Relaxed surfaces of AlCr2O6 (P42/mnm)

Miller indices refer to the conventional cell with roughly a = 4.4 Å, c = 8.6 Å. A slab's termination, or an adsorbate's site, needn't be the most stable one. Unless it was free, the lattice is the bulk crystal's, which may come from another functional.

A (101) slab (6 Al, 12 Cr and 36 O atoms, net moment 18 μB), relaxed in RPBE:
54
Lattice="4.4742 0 0 0 9.7624 0 0 0 25.1324" pbc="T T F"
O 0.394 3.351 6.002
O 1.843 8.232 6.002
O 3.392 1.455 7.191
O 3.319 6.336 7.191
Cr 4.387 2.769 7.39
Cr 2.325 7.65 7.39
O 1.299 2.326 8.34
O 0.938 7.207 8.34
O 3.648 4.011 8.355
O 3.064 8.893 8.355
Al 2.326 0.788 8.724
Al 4.386 5.669 8.724
O 0.896 0.104 9.669
O 1.341 4.985 9.669
O 3.184 1.725 9.983
Cr 2.157 3.327 10.007
O 3.527 6.606 9.983
Cr 0.08 8.208 10.007
O 0.918 2.737 11.148
O 1.319 7.618 11.148
Cr 0.021 1.033 11.27
O 3.146 4.241 11.285
Cr 2.216 5.915 11.27
O 3.566 9.122 11.285
O 1.364 0.397 12.446
O 0.873 5.279 12.446
Al 0 3.611 12.566
Al 2.237 8.492 12.566
O 3.601 1.943 12.687
O 3.11 6.824 12.687
O 1.329 2.98 13.847
O 0.908 7.862 13.847
Cr 2.258 1.307 13.862
Cr 4.453 6.188 13.862
O 3.556 4.485 13.984
O 3.155 9.366 13.984
O 0.947 0.615 15.149
Cr 2.317 3.895 15.125
O 1.29 5.497 15.149
Cr 4.394 8.776 15.125
O 3.133 2.236 15.463
O 3.578 7.118 15.463
Al 0.089 1.552 16.409
Al 2.148 6.433 16.409
O 3.536 0.014 16.793
O 0.827 3.21 16.778
O 3.175 4.895 16.793
O 1.41 8.091 16.778
Cr 0.088 4.453 17.742
Cr 2.149 9.334 17.742
O 1.155 0.886 17.941
O 1.082 5.767 17.941
O 4.08 3.871 19.13
O 2.631 8.752 19.13

A (101) slab with O added as an adsorbate (12 Al, 24 Cr and 73 O atoms, net moment 34 μB), relaxed in RPBE with the first 56 atoms held:
109
Lattice="8.9484 0 0 0 9.7624 0 0 0 25.1324" pbc="T T F"
O 0.394 3.351 4.752
O 4.868 3.351 4.752
O 1.843 8.232 4.752
O 6.317 8.232 4.752
O 3.392 1.455 5.941
O 7.866 1.455 5.941
O 3.319 6.336 5.941
O 7.794 6.336 5.941
Cr 4.387 2.769 6.14
Cr 8.861 2.769 6.14
Cr 2.325 7.65 6.14
Cr 6.799 7.65 6.14
O 1.299 2.326 7.09
O 5.773 2.326 7.09
O 3.648 4.011 7.105
O 8.122 4.011 7.105
O 0.938 7.207 7.09
O 5.412 7.207 7.09
O 3.064 8.893 7.105
O 7.538 8.893 7.105
Al 2.326 0.788 7.474
Al 6.8 0.788 7.474
Al 4.386 5.669 7.474
Al 8.86 5.669 7.474
O 0.896 0.104 8.419
O 5.37 0.104 8.419
O 1.341 4.985 8.419
O 5.815 4.985 8.419
O 3.184 1.725 8.733
O 7.658 1.725 8.733
O 3.527 6.606 8.733
O 8.001 6.606 8.733
Cr 2.157 3.327 8.757
Cr 6.631 3.327 8.757
Cr 0.08 8.208 8.757
Cr 4.554 8.208 8.757
O 0.918 2.737 9.898
O 5.392 2.737 9.898
O 1.319 7.618 9.898
O 5.793 7.618 9.898
Cr 0.021 1.033 10.02
Cr 4.495 1.033 10.02
O 3.146 4.241 10.035
O 7.62 4.241 10.035
Cr 2.216 5.915 10.02
Cr 6.69 5.915 10.02
O 3.566 9.122 10.035
O 8.04 9.122 10.035
O 1.364 0.397 11.196
O 5.838 0.397 11.196
O 0.873 5.279 11.196
O 5.348 5.279 11.196
Al 0 3.611 11.316
Al 4.474 3.611 11.316
Al 2.237 8.492 11.316
Al 6.711 8.492 11.316
O 3.599 1.943 11.429
O 8.077 1.938 11.414
O 3.11 6.824 11.433
O 7.586 6.811 11.446
Cr 2.261 1.327 12.604
Cr 6.757 1.307 12.588
O 1.351 2.993 12.59
O 5.807 2.967 12.557
Cr 4.461 6.191 12.61
O 0.905 7.845 12.604
O 5.374 7.867 12.585
O 3.561 4.495 12.731
Cr 8.913 6.118 12.65
O 3.159 9.369 12.725
O 7.64 9.354 12.726
O 8.046 4.491 12.766
O 0.958 0.583 13.858
O 5.417 0.593 13.872
Cr 2.331 3.928 13.9
O 5.772 5.509 13.864
Cr 4.385 8.78 13.863
Cr 8.879 8.752 13.856
Cr 6.573 3.793 14.018
O 1.354 5.551 13.973
O 7.65 2.21 14.089
O 3.123 2.235 14.171
O 3.595 7.135 14.207
O 8.057 7.115 14.228
Al 0.091 1.558 15.08
Al 4.588 1.61 15.108
O 5.485 3.171 15.228
Al 6.622 6.421 15.163
O 0.845 3.211 15.42
Al 2.247 6.451 15.368
O 8.005 0.027 15.498
O 3.237 4.748 15.521
O 7.642 4.839 15.452
O 5.88 8.129 15.471
O 3.53 0.071 15.551
O 1.402 8.127 15.61
Cr 0.025 4.364 16.425
Cr 6.611 9.363 16.434
Cr 2.135 9.427 16.501
O 1.115 0.966 16.605
O 5.647 0.93 16.654
O 0.941 5.685 16.74
O 5.738 5.804 16.689
Cr 4.141 5.331 16.917
O 3.269 6.734 17.065
O 8.458 3.659 17.745
O 7.079 8.774 17.822
O 2.551 9.084 17.977
O 4.021 4.412 18.202

A (101) slab (12 Al, 24 Cr and 72 O atoms, net moment 36 μB), relaxed in RPBE with the first 56 atoms held:
108
Lattice="8.9484 0 0 0 9.7624 0 0 0 25.1324" pbc="T T F"
O 0.394 3.351 4.752
O 4.868 3.351 4.752
O 1.843 8.232 4.752
O 6.317 8.232 4.752
O 3.392 1.455 5.941
O 7.866 1.455 5.941
O 3.319 6.336 5.941
O 7.794 6.336 5.941
Cr 4.387 2.769 6.14
Cr 8.861 2.769 6.14
Cr 2.325 7.65 6.14
Cr 6.799 7.65 6.14
O 1.299 2.326 7.09
O 5.773 2.326 7.09
O 3.648 4.011 7.105
O 8.122 4.011 7.105
O 0.938 7.207 7.09
O 5.412 7.207 7.09
O 3.064 8.893 7.105
O 7.538 8.893 7.105
Al 2.326 0.788 7.474
Al 6.8 0.788 7.474
Al 4.386 5.669 7.474
Al 8.86 5.669 7.474
O 0.896 0.104 8.419
O 5.37 0.104 8.419
O 1.341 4.985 8.419
O 5.815 4.985 8.419
O 3.184 1.725 8.733
O 7.658 1.725 8.733
O 3.527 6.606 8.733
O 8.001 6.606 8.733
Cr 2.157 3.327 8.757
Cr 6.631 3.327 8.757
Cr 0.08 8.208 8.757
Cr 4.554 8.208 8.757
O 0.918 2.737 9.898
O 5.392 2.737 9.898
O 1.319 7.618 9.898
O 5.793 7.618 9.898
Cr 0.021 1.033 10.02
Cr 4.495 1.033 10.02
O 3.146 4.241 10.035
O 7.62 4.241 10.035
Cr 2.216 5.915 10.02
Cr 6.69 5.915 10.02
O 3.566 9.122 10.035
O 8.04 9.122 10.035
O 1.364 0.397 11.196
O 5.838 0.397 11.196
O 0.873 5.279 11.196
O 5.348 5.279 11.196
Al 0 3.611 11.316
Al 4.474 3.611 11.316
Al 2.237 8.492 11.316
Al 6.711 8.492 11.316
O 3.601 1.943 11.437
O 8.075 1.943 11.437
O 3.11 6.824 11.437
O 7.585 6.824 11.437
Cr 2.258 1.306 12.613
Cr 6.733 1.307 12.613
O 1.328 2.98 12.598
O 5.803 2.981 12.597
Cr 4.453 6.189 12.612
Cr 8.927 6.188 12.613
O 0.908 7.861 12.599
O 5.384 7.862 12.597
O 3.557 4.485 12.735
O 8.03 4.484 12.735
O 3.155 9.365 12.734
O 7.629 9.366 12.735
O 0.948 0.613 13.9
O 5.42 0.616 13.899
Cr 2.319 3.894 13.876
Cr 6.79 3.895 13.876
O 1.29 5.495 13.9
O 5.766 5.498 13.899
Cr 4.396 8.777 13.875
Cr 8.866 8.775 13.876
O 3.132 2.236 14.216
O 7.608 2.236 14.212
O 3.579 7.118 14.214
O 8.053 7.118 14.216
Al 0.089 1.551 15.158
Al 4.564 1.554 15.16
Al 2.149 6.432 15.159
Al 6.622 6.435 15.161
O 3.539 0.013 15.546
O 8.014 0.012 15.544
O 0.823 3.208 15.534
O 5.303 3.212 15.523
O 3.172 4.892 15.542
O 7.648 4.895 15.545
O 1.414 8.089 15.534
O 5.887 8.093 15.528
Cr 0.085 4.452 16.494
Cr 4.562 4.453 16.49
Cr 2.154 9.333 16.495
Cr 6.625 9.335 16.494
O 1.16 0.884 16.692
O 5.631 0.889 16.69
O 1.081 5.764 16.692
O 5.554 5.769 16.691
O 4.081 3.864 17.876
O 8.552 3.875 17.884
O 2.636 8.756 17.885
O 7.105 8.752 17.882

A (101) slab with OH added as an adsorbate (12 Al, 24 Cr, 1 H and 73 O atoms, net moment 35 μB), relaxed in RPBE with the first 56 atoms held:
110
Lattice="8.9484 0 0 0 9.7624 0 0 0 25.1324" pbc="T T F"
O 0.394 3.351 4.752
O 4.868 3.351 4.752
O 1.843 8.232 4.752
O 6.317 8.232 4.752
O 3.392 1.455 5.941
O 7.866 1.455 5.941
O 3.319 6.336 5.941
O 7.794 6.336 5.941
Cr 4.387 2.769 6.14
Cr 8.861 2.769 6.14
Cr 2.325 7.65 6.14
Cr 6.799 7.65 6.14
O 1.299 2.326 7.09
O 5.773 2.326 7.09
O 3.648 4.011 7.105
O 8.122 4.011 7.105
O 0.938 7.207 7.09
O 5.412 7.207 7.09
O 3.064 8.893 7.105
O 7.538 8.893 7.105
Al 2.326 0.788 7.474
Al 6.8 0.788 7.474
Al 4.386 5.669 7.474
Al 8.86 5.669 7.474
O 0.896 0.104 8.419
O 5.37 0.104 8.419
O 1.341 4.985 8.419
O 5.815 4.985 8.419
O 3.184 1.725 8.733
O 7.658 1.725 8.733
O 3.527 6.606 8.733
O 8.001 6.606 8.733
Cr 2.157 3.327 8.757
Cr 6.631 3.327 8.757
Cr 0.08 8.208 8.757
Cr 4.554 8.208 8.757
O 0.918 2.737 9.898
O 5.392 2.737 9.898
O 1.319 7.618 9.898
O 5.793 7.618 9.898
Cr 0.021 1.033 10.02
Cr 4.495 1.033 10.02
O 3.146 4.241 10.035
O 7.62 4.241 10.035
Cr 2.216 5.915 10.02
Cr 6.69 5.915 10.02
O 3.566 9.122 10.035
O 8.04 9.122 10.035
O 1.364 0.397 11.196
O 5.838 0.397 11.196
O 0.873 5.279 11.196
O 5.348 5.279 11.196
Al 0 3.611 11.316
Al 4.474 3.611 11.316
Al 2.237 8.492 11.316
Al 6.711 8.492 11.316
O 3.595 1.945 11.429
O 8.065 1.94 11.435
O 3.112 6.83 11.431
O 7.588 6.816 11.443
Cr 2.255 1.316 12.605
Cr 6.717 1.31 12.615
O 1.317 2.986 12.587
O 5.787 2.982 12.594
Cr 4.451 6.21 12.609
O 0.91 7.864 12.597
O 5.38 7.878 12.6
O 3.545 4.501 12.708
O 8.033 4.479 12.747
Cr 0.017 6.173 12.655
O 3.153 9.37 12.736
O 7.622 9.363 12.737
Cr 2.334 3.926 13.849
O 0.936 0.598 13.886
O 5.398 0.628 13.915
Cr 6.771 3.899 13.876
O 5.758 5.507 13.901
Cr 4.38 8.78 13.884
Cr 8.862 8.771 13.857
O 1.345 5.541 13.975
O 3.119 2.234 14.155
O 7.574 2.225 14.21
O 3.595 7.117 14.183
O 8.07 7.122 14.228
Al 0.059 1.527 15.139
Al 4.551 1.625 15.162
Al 6.65 6.428 15.156
O 3.134 4.669 15.417
O 7.685 4.846 15.437
Al 2.33 6.374 15.418
O 0.821 3.165 15.496
O 5.871 8.082 15.515
O 7.996 9.747 15.517
O 3.52 0.069 15.575
O 5.239 3.275 15.601
O 1.446 8.068 15.638
Cr 0.028 4.343 16.47
Cr 6.608 9.324 16.471
Cr 2.144 9.362 16.524
Cr 4.536 4.627 16.567
O 1.107 0.887 16.66
O 5.652 0.893 16.684
O 5.851 5.65 16.716
O 0.968 5.641 16.804
O 3.501 6.502 16.883
O 8.405 3.681 17.79
H 3.16 6.581 17.787
O 7.09 8.742 17.859
O 4.141 4.015 17.962
O 2.586 8.943 17.984
